Relaxed structures from a DFT study of Hf(OEt)4 adsorbed on dried amorphous SiO2, with strained, exposed Si and 1.4 free OH per nm²

They can include metastable forms and reference structures, such as a clean host or a free molecule. Learned potentials proposed many of the starting structures, and made any amorphous part.

A slab (C8H36HfO120Si58), relaxed in r2SCAN+rVV10 with the first 68 atoms held:
223
Lattice="16.9037 0 0 -0.0083 17.1644 0 0 0 34" pbc="T T F"
H 10.616 1.342 5
H 2.16 9.924 5
H 2.668 0.668 5.221
H 15.612 7.37 5.189
H 7.798 8.538 5.236
H 11.116 9.251 5.221
H 7.156 15.953 5.189
H 16.245 17.12 5.236
O 8.445 7.943 5.618
O 16.893 16.526 5.618
O 2.127 1.013 5.933
O 10.575 9.595 5.933
O 16.772 5.327 6.092
O 8.316 13.909 6.092
H 2.018 3.974 6.212
H 10.465 12.556 6.212
Si 10.798 1.415 6.449
Si 15.903 6.655 6.436
Si 2.342 9.997 6.449
Si 7.447 15.237 6.436
O 12.301 2.023 6.744
Si 9.534 8.569 6.654
O 3.845 10.605 6.744
Si 1.078 17.151 6.654
H 5.013 0.811 6.884
H 13.46 9.393 6.884
Si 1.007 4.649 7.027
Si 9.455 13.231 7.027
O 9.667 2.399 7.086
O 14.518 6.223 7.147
O 2.218 8.501 7.092
O 1.211 10.981 7.086
O 6.062 14.805 7.147
O 10.665 17.083 7.092
O 10.306 7.273 7.21
O 1.85 15.855 7.21
O 16.693 7.598 7.481
O 8.237 16.18 7.481
O 14.925 2.126 7.704
O 6.469 10.708 7.704
O 0.374 0.865 7.784
O 1.732 5.891 7.81
O 8.822 9.447 7.784
O 10.179 14.474 7.81
O 10.386 4.781 7.875
O 1.93 13.363 7.875
Si 13.327 1.973 8
O 0.263 3.551 7.951
Si 1.32 7.47 7.968
Si 4.871 10.555 8
O 8.71 12.133 7.951
Si 9.767 16.052 7.968
Si 16.445 2.143 8.301
Si 9.608 3.451 8.312
Si 10.825 6.255 8.346
Si 7.989 10.725 8.301
Si 1.152 12.034 8.312
Si 2.369 14.837 8.346
O 13.062 0.506 8.647
O 4.606 9.089 8.647
O 8.096 3.811 8.835
O 16.543 12.393 8.835
O 12.956 3.131 9.101
O 4.5 11.713 9.101
O 10.351 2.717 9.562
O 1.894 11.3 9.562
O 10.039 6.651 9.685
O 1.583 15.233 9.685
Si 5.154 0.879 8.359
Si 13.546 9.493 8.362
O 6.34 1.945 8.538
O 14.733 10.562 8.512
Si 13.98 6.552 8.633
Si 5.537 15.103 8.646
O 12.411 6.184 8.652
O 3.954 14.775 8.655
O 14.092 8.109 9.004
O 5.681 16.663 9.006
O 3.817 1.285 9.213
O 12.211 9.909 9.221
O 9.761 16.443 9.53
Si 7.036 2.894 9.616
O 1.287 7.821 9.55
Si 15.461 11.482 9.592
O 14.977 5.776 9.651
O 6.52 14.31 9.652
O 16.555 1.883 9.87
O 7.992 10.517 9.889
Si 4.765 8.697 10.23
Si 13.224 0.203 10.267
O 5.853 3.746 10.326
O 14.291 12.363 10.293
O 0.308 4.326 10.541
O 6.18 7.983 10.518
O 16.383 10.602 10.611
O 7.97 2.067 10.668
Si 13.259 3.127 10.677
Si 4.784 11.637 10.685
O 14.663 16.808 10.712
Si 3.326 1.32 10.77
O 14.824 3.485 10.846
Si 15.689 4.857 10.75
O 3.566 7.753 10.773
Si 11.693 9.956 10.779
O 8.647 12.89 10.789
O 12.062 16.358 10.753
O 2.083 2.357 10.885
Si 0.525 2.74 10.917
Si 1.061 10.884 10.934
O 10.4 10.915 10.935
Si 7.148 13.522 10.914
Si 9.56 2.308 10.955
Si 1.977 7.996 11.001
O 6.264 12.163 11.04
Si 10.469 16.592 10.968
O 12.996 1.591 11.085
O 4.66 10.079 11.062
Si 8.821 11.277 11.062
Si 10.073 7.332 11.161
O 11.276 8.444 11.247
Si 1.633 15.889 11.177
O 2.843 16.997 11.247
O 10.191 0.937 11.525
O 8.675 8.089 11.456
O 1.702 9.52 11.525
O 0.266 16.696 11.53
O 12.569 4.237 11.649
O 3.882 12.566 11.65
O 4.541 1.935 11.693
O 12.92 10.602 11.676
Si 5.245 3.413 11.796
Si 13.658 12.068 11.758
Si 7.106 7.913 11.854
O 9.73 3.508 12.017
O 1.109 12.094 11.99
Si 15.624 16.626 12.014
O 1.407 6.986 12.136
O 9.936 15.545 12.053
O 15.661 5.529 12.195
O 7.065 14.392 12.245
O 16.75 2.421 12.331
O 10.278 6.152 12.265
O 12.591 13.141 12.347
O 1.807 14.689 12.262
O 4.152 4.469 12.374
O 6.987 6.38 12.398
O 8.187 10.813 12.463
O 15.383 15.114 12.549
O 14.975 12.302 12.717
O 6.556 3.641 12.758
O 6.577 9.03 12.906
Si 9.981 4.746 13.026
Si 1.454 13.288 13.023
O 15.277 0.634 13.149
Si 15.377 2.29 13.23
O 13.756 2.736 13.324
Si 12.914 4.176 13.279
Si 4.322 12.612 13.252
Si 6.97 5.102 13.388
Si 6.823 10.64 13.419
Si 15.38 13.738 13.419
O 5.195 11.204 13.479
Si 1.404 6.703 13.75
Si 9.898 15.34 13.671
Si 15.646 5.066 13.752
O 5.276 13.807 13.753
Si 7.024 13.907 13.842
O 11.38 4.379 13.87
O 8.554 4.92 13.876
O 2.788 12.822 13.886
O 0.049 13.525 13.889
Si 12.514 13.554 13.94
Si 4.099 4.932 13.953
O 13.982 5.227 13.985
H 10.372 0.328 14.092
O 2.818 5.935 14.092
O 7.325 12.286 14.119
O 8.584 14.544 14.132
O 11.319 14.622 14.098
O 15.896 3.515 14.248
O 5.64 5.43 14.343
O 0.051 5.906 14.285
H 1.889 8.823 14.252
O 14.062 13.977 14.397
O 9.828 16.776 14.436
H 8.583 7.992 14.475
O 1.353 8.097 14.576
O 3.85 3.67 14.945
O 12.078 12.289 14.872
H 2.945 3.367 15.041
O 7.143 10.198 15.077
H 6.182 8.367 15.163
H 12.783 11.703 15.155
C 8.302 8.105 15.523
H 3.926 10.168 15.502
C 7.011 8.87 15.659
O 6.785 14.05 15.653
H 8.186 7.109 15.955
H 9.114 8.613 16.044
H 5.787 15.799 16.038
H 7.565 15.904 16.062
Hf 7.063 12.038 16.168
H 10.637 10.522 16.419
C 6.705 15.3 16.362
C 3.596 10.235 16.541
H 2.507 10.164 16.565
H 3.607 12.388 16.613
H 6.748 9.027 16.708
H 4.003 9.386 17.092
O 5.459 11.667 17.13
H 10.372 12.873 17.146
C 4.048 11.544 17.156
O 8.551 11.948 17.342
C 10.647 10.768 17.482
C 9.91 12.066 17.722
H 11.687 10.864 17.801
C 6.694 15.049 17.849
H 10.188 9.953 18.045
H 5.844 14.427 18.136
H 3.723 11.61 18.199
H 7.615 14.555 18.167
H 6.619 15.996 18.385
H 9.94 12.337 18.782

A slab (C8H36HfO120Si58), relaxed in r2SCAN+rVV10 with the first 68 atoms held:
223
Lattice="16.9037 0 0 -0.0083 17.1644 0 0 0 34" pbc="T T F"
H 10.616 1.342 5
H 2.16 9.924 5
H 2.668 0.668 5.221
H 15.612 7.37 5.189
H 7.798 8.538 5.236
H 11.116 9.251 5.221
H 7.156 15.953 5.189
H 16.245 17.12 5.236
O 8.445 7.943 5.618
O 16.893 16.526 5.618
O 2.127 1.013 5.933
O 10.575 9.595 5.933
O 16.772 5.327 6.092
O 8.316 13.909 6.092
H 2.018 3.974 6.212
H 10.465 12.556 6.212
Si 10.798 1.415 6.449
Si 15.903 6.655 6.436
Si 2.342 9.997 6.449
Si 7.447 15.237 6.436
O 12.301 2.023 6.744
Si 9.534 8.569 6.654
O 3.845 10.605 6.744
Si 1.078 17.151 6.654
H 5.013 0.811 6.884
H 13.46 9.393 6.884
Si 1.007 4.649 7.027
Si 9.455 13.231 7.027
O 9.667 2.399 7.086
O 14.518 6.223 7.147
O 2.218 8.501 7.092
O 1.211 10.981 7.086
O 6.062 14.805 7.147
O 10.665 17.083 7.092
O 10.306 7.273 7.21
O 1.85 15.855 7.21
O 16.693 7.598 7.481
O 8.237 16.18 7.481
O 14.925 2.126 7.704
O 6.469 10.708 7.704
O 0.374 0.865 7.784
O 1.732 5.891 7.81
O 8.822 9.447 7.784
O 10.179 14.474 7.81
O 10.386 4.781 7.875
O 1.93 13.363 7.875
Si 13.327 1.973 8
O 0.263 3.551 7.951
Si 1.32 7.47 7.968
Si 4.871 10.555 8
O 8.71 12.133 7.951
Si 9.767 16.052 7.968
Si 16.445 2.143 8.301
Si 9.608 3.451 8.312
Si 10.825 6.255 8.346
Si 7.989 10.725 8.301
Si 1.152 12.034 8.312
Si 2.369 14.837 8.346
O 13.062 0.506 8.647
O 4.606 9.089 8.647
O 8.096 3.811 8.835
O 16.543 12.393 8.835
O 12.956 3.131 9.101
O 4.5 11.713 9.101
O 10.351 2.717 9.562
O 1.894 11.3 9.562
O 10.039 6.651 9.685
O 1.583 15.233 9.685
Si 5.153 0.879 8.359
Si 13.545 9.493 8.361
O 6.341 1.945 8.537
O 14.739 10.555 8.505
Si 13.98 6.552 8.634
Si 5.537 15.104 8.646
O 12.411 6.182 8.652
O 3.955 14.775 8.655
O 14.087 8.109 9.006
O 5.681 16.663 9.006
O 3.817 1.284 9.212
O 12.21 9.915 9.218
O 1.289 7.827 9.548
O 9.76 16.447 9.529
Si 7.036 2.893 9.615
Si 15.461 11.478 9.588
O 14.978 5.779 9.651
O 6.521 14.312 9.653
O 16.556 1.883 9.87
O 7.99 10.517 9.891
Si 4.768 8.698 10.23
Si 13.225 0.204 10.268
O 5.851 3.745 10.324
O 14.285 12.354 10.28
O 0.31 4.327 10.538
O 6.182 7.985 10.524
O 16.383 10.6 10.608
O 7.97 2.068 10.668
Si 13.261 3.129 10.677
Si 15.691 4.859 10.749
Si 4.782 11.64 10.686
O 14.662 16.808 10.718
Si 3.326 1.319 10.77
O 14.825 3.487 10.843
O 3.567 7.756 10.772
Si 11.692 9.957 10.777
O 8.646 12.889 10.793
O 12.061 16.361 10.752
O 2.084 2.357 10.885
Si 0.526 2.741 10.916
Si 1.06 10.885 10.934
O 10.395 10.912 10.947
Si 7.147 13.525 10.915
Si 9.56 2.311 10.956
Si 1.979 7.996 10.998
O 6.262 12.168 11.042
Si 10.469 16.598 10.965
O 12.998 1.593 11.085
O 4.663 10.081 11.062
Si 8.815 11.276 11.066
Si 10.075 7.332 11.161
O 11.277 8.444 11.242
Si 1.63 15.889 11.177
O 2.842 16.996 11.247
O 10.192 0.94 11.525
O 8.677 8.09 11.455
O 1.693 9.517 11.533
O 0.265 16.697 11.53
O 12.572 4.24 11.648
O 3.878 12.566 11.649
O 4.543 1.931 11.691
O 12.915 10.605 11.675
Si 5.247 3.41 11.795
Si 13.659 12.069 11.752
Si 7.111 7.913 11.858
O 9.729 3.51 12.018
O 1.108 12.09 11.994
O 9.93 15.55 12.046
Si 15.623 16.628 12.021
O 1.407 6.978 12.125
O 15.666 5.53 12.194
O 7.067 14.398 12.246
O 16.752 2.426 12.331
O 10.281 6.152 12.264
O 12.59 13.152 12.318
O 1.802 14.688 12.261
O 4.152 4.464 12.375
O 6.986 6.382 12.405
O 8.183 10.822 12.475
O 15.383 15.121 12.566
O 14.98 12.315 12.697
O 6.56 3.639 12.753
O 6.589 9.03 12.914
Si 9.983 4.748 13.026
Si 1.449 13.289 13.026
O 15.28 0.639 13.153
Si 15.38 2.295 13.232
O 13.76 2.74 13.324
Si 12.918 4.18 13.278
Si 4.316 12.611 13.253
Si 6.97 5.098 13.388
Si 6.811 10.641 13.429
Si 15.374 13.737 13.424
O 5.187 11.203 13.479
Si 1.415 6.704 13.741
O 5.279 13.801 13.749
Si 9.901 15.338 13.661
Si 15.652 5.07 13.752
Si 7.024 13.906 13.84
O 11.384 4.381 13.869
O 8.556 4.923 13.877
O 2.785 12.826 13.886
O 0.045 13.525 13.892
Si 12.52 13.547 13.918
Si 4.098 4.921 13.955
O 13.987 5.231 13.984
H 1.564 8.908 14.008
H 10.377 0.318 14.13
O 2.811 5.915 14.099
O 7.318 12.285 14.13
O 8.602 14.517 14.123
O 11.328 14.628 14.08
O 15.9 3.52 14.25
O 5.639 5.416 14.344
O 0.059 5.91 14.282
O 14.049 13.972 14.393
O 9.814 16.764 14.442
O 1.428 8.117 14.536
H 11.32 11.832 14.667
H 4.955 8.516 14.805
O 12.18 12.232 14.819
O 3.853 3.655 14.944
H 2.947 3.354 15.043
H 7.425 8.169 15.077
O 7.1 10.204 15.099
O 6.784 14.073 15.646
C 6.881 8.888 15.689
C 5.417 8.545 15.791
H 6.128 16.001 15.896
H 5.313 7.558 16.245
Hf 7.032 12.058 16.178
H 7.847 15.73 16.249
H 4.891 9.271 16.412
C 6.841 15.319 16.368
H 10.288 13.847 16.487
H 7.355 8.931 16.673
H 3.551 11.156 16.657
O 5.44 11.761 17.176
H 10.538 11.488 17.318
O 8.555 11.99 17.304
C 4.058 11.702 17.461
H 3.661 12.724 17.454
C 10.318 13.618 17.553
C 9.862 12.197 17.805
C 6.488 15.089 17.816
H 11.345 13.751 17.897
H 5.476 14.692 17.914
H 9.681 14.33 18.082
H 7.185 14.389 18.284
H 6.544 16.031 18.364
H 4.202 10.02 18.8
C 3.815 11.04 18.798
H 9.856 11.971 18.876
H 2.745 11 19.01
H 4.307 11.597 19.597

A slab (C8H36HfO120Si58), relaxed in r2SCAN+rVV10 with the first 68 atoms held:
223
Lattice="16.9037 0 0 -0.0083 17.1644 0 0 0 34" pbc="T T F"
H 10.616 1.342 5
H 2.16 9.924 5
H 2.668 0.668 5.221
H 15.612 7.37 5.189
H 7.798 8.538 5.236
H 11.116 9.251 5.221
H 7.156 15.953 5.189
H 16.245 17.12 5.236
O 8.445 7.943 5.618
O 16.893 16.526 5.618
O 2.127 1.013 5.933
O 10.575 9.595 5.933
O 16.772 5.327 6.092
O 8.316 13.909 6.092
H 2.018 3.974 6.212
H 10.465 12.556 6.212
Si 10.798 1.415 6.449
Si 15.903 6.655 6.436
Si 2.342 9.997 6.449
Si 7.447 15.237 6.436
O 12.301 2.023 6.744
Si 9.534 8.569 6.654
O 3.845 10.605 6.744
Si 1.078 17.151 6.654
H 5.013 0.811 6.884
H 13.46 9.393 6.884
Si 1.007 4.649 7.027
Si 9.455 13.231 7.027
O 9.667 2.399 7.086
O 14.518 6.223 7.147
O 2.218 8.501 7.092
O 1.211 10.981 7.086
O 6.062 14.805 7.147
O 10.665 17.083 7.092
O 10.306 7.273 7.21
O 1.85 15.855 7.21
O 16.693 7.598 7.481
O 8.237 16.18 7.481
O 14.925 2.126 7.704
O 6.469 10.708 7.704
O 0.374 0.865 7.784
O 1.732 5.891 7.81
O 8.822 9.447 7.784
O 10.179 14.474 7.81
O 10.386 4.781 7.875
O 1.93 13.363 7.875
Si 13.327 1.973 8
O 0.263 3.551 7.951
Si 1.32 7.47 7.968
Si 4.871 10.555 8
O 8.71 12.133 7.951
Si 9.767 16.052 7.968
Si 16.445 2.143 8.301
Si 9.608 3.451 8.312
Si 10.825 6.255 8.346
Si 7.989 10.725 8.301
Si 1.152 12.034 8.312
Si 2.369 14.837 8.346
O 13.062 0.506 8.647
O 4.606 9.089 8.647
O 8.096 3.811 8.835
O 16.543 12.393 8.835
O 12.956 3.131 9.101
O 4.5 11.713 9.101
O 10.351 2.717 9.562
O 1.894 11.3 9.562
O 10.039 6.651 9.685
O 1.583 15.233 9.685
Si 5.154 0.878 8.358
Si 13.544 9.495 8.362
O 6.342 1.943 8.537
O 14.735 10.56 8.508
Si 13.98 6.553 8.633
Si 5.537 15.103 8.646
O 12.411 6.183 8.652
O 3.955 14.774 8.655
O 14.089 8.11 9.004
O 5.68 16.663 9.006
O 3.817 1.286 9.211
O 12.208 9.912 9.219
O 1.288 7.827 9.549
O 9.761 16.448 9.528
Si 7.037 2.893 9.614
Si 15.458 11.482 9.59
O 14.979 5.781 9.652
O 6.52 14.31 9.654
O 16.558 1.884 9.87
O 7.991 10.517 9.891
Si 4.766 8.699 10.231
Si 13.226 0.205 10.268
O 5.852 3.745 10.322
O 14.285 12.358 10.288
O 0.311 4.328 10.537
O 6.179 7.985 10.524
O 16.382 10.603 10.61
O 7.971 2.067 10.668
Si 13.261 3.129 10.676
Si 15.692 4.859 10.748
Si 4.783 11.639 10.685
O 14.663 16.809 10.717
Si 3.327 1.319 10.769
O 14.826 3.487 10.84
O 3.565 7.756 10.772
Si 11.693 9.957 10.779
O 8.646 12.889 10.794
O 12.062 16.361 10.752
O 2.085 2.358 10.885
Si 0.527 2.743 10.916
Si 1.058 10.885 10.933
O 10.396 10.912 10.945
Si 7.147 13.522 10.915
Si 9.56 2.31 10.956
Si 1.977 7.996 10.999
O 6.264 12.163 11.04
Si 10.47 16.596 10.964
O 12.998 1.593 11.086
O 4.658 10.081 11.063
Si 8.816 11.275 11.066
Si 10.075 7.332 11.161
O 11.276 8.444 11.244
Si 1.631 15.891 11.176
O 2.844 16.997 11.245
O 10.192 0.939 11.526
O 8.675 8.088 11.455
O 1.688 9.516 11.535
O 0.267 16.702 11.527
O 12.574 4.24 11.648
O 3.884 12.572 11.649
O 4.544 1.931 11.691
O 12.918 10.604 11.674
Si 5.248 3.409 11.793
Si 13.659 12.069 11.76
Si 7.109 7.912 11.858
O 9.73 3.509 12.019
O 1.112 12.091 11.993
O 9.93 15.547 12.044
Si 15.626 16.629 12.019
O 1.405 6.978 12.126
O 15.666 5.528 12.194
O 7.06 14.39 12.25
O 16.753 2.429 12.33
O 10.28 6.151 12.263
O 12.591 13.146 12.337
O 1.803 14.691 12.259
O 4.153 4.462 12.374
O 6.983 6.381 12.407
O 8.183 10.819 12.473
O 15.392 15.12 12.559
O 14.984 12.313 12.702
O 6.562 3.638 12.751
O 6.585 9.03 12.913
Si 9.984 4.747 13.026
Si 1.45 13.292 13.023
O 15.283 0.639 13.152
Si 15.382 2.295 13.232
O 13.762 2.741 13.323
Si 12.919 4.18 13.278
Si 4.319 12.614 13.252
Si 6.97 5.096 13.388
Si 6.813 10.639 13.428
Si 15.378 13.739 13.423
O 5.188 11.204 13.481
Si 1.418 6.703 13.741
Si 9.903 15.341 13.661
Si 15.653 5.069 13.752
O 5.281 13.799 13.767
Si 7.034 13.901 13.844
O 11.385 4.38 13.869
O 8.556 4.923 13.876
O 2.787 12.832 13.883
O 0.049 13.526 13.893
Si 12.522 13.557 13.934
Si 4.098 4.916 13.955
O 13.988 5.231 13.985
H 1.496 8.91 13.994
H 10.324 0.34 14.076
O 2.811 5.909 14.1
O 7.32 12.28 14.136
O 8.606 14.515 14.119
O 11.331 14.641 14.084
O 15.902 3.519 14.252
O 5.64 5.41 14.346
O 0.059 5.912 14.281
O 14.058 13.981 14.392
O 9.804 16.773 14.428
O 1.451 8.117 14.534
O 3.852 3.648 14.942
H 11.277 11.956 14.851
O 12.187 12.26 14.858
H 2.946 3.348 15.038
H 7.519 8.186 14.998
H 5.018 8.435 14.953
O 7.09 10.197 15.099
C 6.997 8.861 15.674
H 3.229 10.708 15.732
O 6.8 14.071 15.651
C 5.566 8.446 15.895
H 7.628 15.913 16.015
H 5.85 15.836 16.079
Hf 6.928 12.044 16.176
H 5.544 7.438 16.312
C 6.774 15.323 16.358
H 3.657 13.062 16.518
H 7.556 8.911 16.612
H 5.068 9.123 16.588
C 2.994 11.028 16.748
H 1.944 11.325 16.773
O 5.247 11.879 17.046
C 3.865 12.195 17.155
H 3.127 10.181 17.421
O 8.376 11.877 17.392
C 6.836 15.078 17.846
H 7.77 14.58 18.117
H 3.668 12.48 18.194
H 5.995 14.464 18.177
H 6.793 16.028 18.38
H 9.86 11.001 18.477
C 9.121 11.801 18.586
H 9.673 12.739 18.705
H 7.682 10.608 19.659
C 8.223 11.548 19.778
H 7.493 12.352 19.887
H 8.813 11.492 20.694

A slab (C8H36HfO120Si58), relaxed in r2SCAN+rVV10 with the first 68 atoms held:
223
Lattice="16.9037 0 0 -0.0083 17.1644 0 0 0 34" pbc="T T F"
H 10.616 1.342 5
H 2.16 9.924 5
H 2.668 0.668 5.221
H 15.612 7.37 5.189
H 7.798 8.538 5.236
H 11.116 9.251 5.221
H 7.156 15.953 5.189
H 16.245 17.12 5.236
O 8.445 7.943 5.618
O 16.893 16.526 5.618
O 2.127 1.013 5.933
O 10.575 9.595 5.933
O 16.772 5.327 6.092
O 8.316 13.909 6.092
H 2.018 3.974 6.212
H 10.465 12.556 6.212
Si 10.798 1.415 6.449
Si 15.903 6.655 6.436
Si 2.342 9.997 6.449
Si 7.447 15.237 6.436
O 12.301 2.023 6.744
Si 9.534 8.569 6.654
O 3.845 10.605 6.744
Si 1.078 17.151 6.654
H 5.013 0.811 6.884
H 13.46 9.393 6.884
Si 1.007 4.649 7.027
Si 9.455 13.231 7.027
O 9.667 2.399 7.086
O 14.518 6.223 7.147
O 2.218 8.501 7.092
O 1.211 10.981 7.086
O 6.062 14.805 7.147
O 10.665 17.083 7.092
O 10.306 7.273 7.21
O 1.85 15.855 7.21
O 16.693 7.598 7.481
O 8.237 16.18 7.481
O 14.925 2.126 7.704
O 6.469 10.708 7.704
O 0.374 0.865 7.784
O 1.732 5.891 7.81
O 8.822 9.447 7.784
O 10.179 14.474 7.81
O 10.386 4.781 7.875
O 1.93 13.363 7.875
Si 13.327 1.973 8
O 0.263 3.551 7.951
Si 1.32 7.47 7.968
Si 4.871 10.555 8
O 8.71 12.133 7.951
Si 9.767 16.052 7.968
Si 16.445 2.143 8.301
Si 9.608 3.451 8.312
Si 10.825 6.255 8.346
Si 7.989 10.725 8.301
Si 1.152 12.034 8.312
Si 2.369 14.837 8.346
O 13.062 0.506 8.647
O 4.606 9.089 8.647
O 8.096 3.811 8.835
O 16.543 12.393 8.835
O 12.956 3.131 9.101
O 4.5 11.713 9.101
O 10.351 2.717 9.562
O 1.894 11.3 9.562
O 10.039 6.651 9.685
O 1.583 15.233 9.685
Si 5.17 0.873 8.348
Si 13.679 9.393 8.337
O 6.347 1.949 8.522
O 14.865 10.461 8.47
O 12.4 6.199 8.645
Si 13.976 6.478 8.631
O 3.952 14.783 8.651
Si 5.534 15.102 8.651
O 14.209 8.015 9.028
O 5.701 16.661 8.999
O 3.828 1.272 9.182
O 12.341 9.802 9.152
O 1.263 7.853 9.541
O 9.723 16.457 9.525
Si 7.02 2.907 9.605
O 14.834 5.486 9.582
Si 15.466 11.457 9.562
O 6.459 14.308 9.713
O 16.495 1.94 9.877
O 8.062 10.56 9.899
Si 4.729 8.691 10.235
O 14.223 12.319 10.156
Si 13.129 0.194 10.257
O 5.828 3.767 10.29
O 10.593 11.113 10.483
O 0.246 4.33 10.587
O 6.15 8.008 10.557
O 16.365 10.629 10.636
O 14.577 16.789 10.597
Si 3.312 1.358 10.724
O 7.943 2.086 10.668
O 2.099 2.431 10.746
Si 13.185 3.118 10.706
Si 11.754 9.992 10.651
Si 4.749 11.593 10.717
Si 15.637 4.833 10.792
O 3.526 7.748 10.752
O 8.62 12.967 10.762
O 11.974 16.357 10.777
Si 0.539 2.739 10.924
Si 1.041 10.939 10.947
Si 9.052 11.395 10.881
Si 7.069 13.461 10.945
Si 9.532 2.322 10.957
Si 1.945 8.048 10.996
O 6.249 12.07 11.016
Si 10.377 16.582 10.992
O 12.898 1.586 11.083
Si 10.089 7.365 11.13
O 4.62 10.044 11.105
Si 1.528 15.989 11.118
O 14.792 3.403 11.171
O 11.225 8.544 11.204
O 2.759 17.069 11.22
O 8.676 8.089 11.328
O 0.153 16.796 11.385
O 10.109 0.932 11.547
O 1.698 9.576 11.52
O 12.5 4.28 11.605
O 12.919 10.616 11.63
Si 13.599 12.112 11.642
O 4.514 1.967 11.662
Si 5.208 3.452 11.762
Si 7.155 7.926 11.82
O 3.822 12.415 11.766
Si 15.525 16.733 11.912
O 9.693 3.551 11.992
O 1.033 12.195 11.959
O 9.78 15.511 12.027
O 15.563 5.77 12.069
O 1.36 7.05 12.124
O 12.497 13.161 12.209
O 1.587 14.826 12.225
O 4.107 4.508 12.322
O 10.253 6.21 12.265
O 16.868 2.367 12.354
O 6.969 6.436 12.422
O 8.916 10.836 12.379
O 6.855 14.18 12.361
O 15.267 15.26 12.544
O 14.9 12.431 12.58
O 6.518 3.686 12.722
O 15.108 0.81 12.905
O 6.922 9.143 12.883
Si 15.278 2.475 12.956
Si 9.925 4.793 13.007
Si 1.219 13.446 12.979
Si 12.834 4.249 13.265
Si 15.22 13.853 13.348
O 13.631 2.821 13.383
Si 6.913 5.135 13.384
Si 3.917 12.501 13.407
Si 7.85 10.357 13.485
Si 15.538 5.287 13.629
Si 9.709 15.022 13.589
Si 1.359 6.794 13.74
Si 7.025 13.424 13.847
Si 12.402 13.514 13.822
O 15.827 3.726 13.936
O 11.309 4.448 13.859
Si 4.024 4.951 13.909
O 8.503 4.956 13.859
O 13.877 5.393 13.872
H 11.091 9.437 13.872
O 7.022 11.704 13.895
O 2.505 13.151 13.903
O 16.754 13.629 13.867
O 8.677 13.823 13.896
O 5.202 13.371 13.957
O 11.229 14.591 14.007
O 2.736 5.942 14.057
H 9.064 7.941 14.075
O 16.829 6.108 14.222
O 5.565 5.447 14.307
O 4.147 11.145 14.254
O 13.903 14.004 14.316
H 9.581 17.144 14.308
H 2.141 8.773 14.465
O 9.237 16.273 14.516
O 1.399 8.173 14.579
O 11.973 12.205 14.682
H 11.416 7.99 14.845
C 10.845 8.921 14.801
O 8.599 9.835 14.815
O 3.784 3.668 14.872
C 9.364 8.626 14.877
H 2.885 3.344 14.959
H 12.66 11.597 14.961
H 6.53 8.027 15.356
H 11.141 9.558 15.636
O 6.829 13.552 15.572
Hf 5.395 11.867 15.674
H 9.113 8.137 15.822
H 9.364 12.463 15.953
H 8.365 14.752 16.24
H 1.641 12.162 16.297
H 5.088 7.887 16.364
C 6.177 7.964 16.386
O 6.115 10.358 16.583
C 7.835 13.862 16.574
H 6.573 7.052 16.837
C 8.774 12.708 16.835
H 2.906 14.257 16.787
O 4.195 12.677 16.9
H 8.228 11.815 17.148
C 6.61 9.185 17.17
H 7.703 9.252 17.208
C 1.836 12.464 17.326
C 3.061 13.353 17.387
H 7.264 14.12 17.469
H 9.46 12.984 17.64
H 0.961 13 17.701
H 1.981 11.57 17.934
H 6.244 9.129 18.202
H 3.261 13.665 18.418
